Relaxed surfaces of Fe5B2S (I4/mcm)

Miller indices refer to the conventional cell with roughly a = 5.4 Å, c = 10.5 Å. A slab's termination, or an adsorbate's site, needn't be the most stable one. Unless it was free, the lattice is the bulk crystal's, which may come from another functional.

A (001) slab (8 B, 20 Fe and 4 S atoms, net moment 47.9 μB), relaxed in r2SCAN:
32
Lattice="5.4968 0 0 0 5.4968 0 0 0 24.648" pbc="T T F"
S 0 0 7.113
Fe 1.757 0.938 8.339
Fe 4.559 1.757 8.339
Fe 0.938 3.74 8.339
Fe 3.74 4.559 8.339
Fe 2.748 2.748 9.64
B 3.374 0.653 9.684
B 0.653 2.123 9.684
B 4.843 3.374 9.684
B 2.123 4.843 9.684
Fe 0 0 9.76
Fe 1.847 0.936 11.162
Fe 4.561 1.847 11.162
Fe 0.936 3.649 11.162
Fe 3.649 4.561 11.162
S 0 0 12.338
S 2.748 2.748 12.31
Fe 3.685 0.901 13.486
Fe 0.901 1.812 13.486
Fe 4.596 3.685 13.486
Fe 1.812 4.596 13.486
Fe 2.748 2.748 14.888
Fe 0 0 15.008
B 2.095 0.626 14.964
B 4.871 2.095 14.964
B 0.626 3.402 14.964
B 3.402 4.871 14.964
Fe 3.686 0.992 16.309
Fe 0.992 1.811 16.309
Fe 4.505 3.686 16.309
Fe 1.811 4.505 16.309
S 2.748 2.748 17.535

A (001) slab (8 B, 20 Fe and 4 S atoms, net moment 49.4 μB), relaxed in r2SCAN with the first 16 atoms held:
32
Lattice="5.4968 0 0 0 5.4968 0 0 0 23.4562" pbc="T T F"
Fe 0 0 9.697
B 2.113 0.636 9.697
B 4.861 2.113 9.697
Fe 2.748 2.748 9.697
B 0.636 3.384 9.697
B 3.384 4.861 9.697
Fe 3.678 0.93 11.132
Fe 0.93 1.819 11.132
Fe 4.567 3.678 11.132
Fe 1.819 4.567 11.132
S 0 0 12.324
S 2.748 2.748 12.324
Fe 1.819 0.93 13.516
Fe 4.567 1.819 13.516
Fe 0.93 3.678 13.516
Fe 3.678 4.567 13.516
S 0 0 7.085
S 2.748 2.748 7.085
Fe 3.718 0.97 8.295
Fe 0.97 1.779 8.295
Fe 4.527 3.718 8.295
Fe 1.779 4.527 8.295
Fe 0 0 15
B 3.387 0.639 14.985
B 0.639 2.11 14.985
Fe 2.748 2.748 15
B 4.858 3.387 14.985
B 2.11 4.858 14.985
Fe 1.782 0.967 16.336
Fe 4.53 1.782 16.336
Fe 0.967 3.715 16.336
Fe 3.715 4.53 16.336
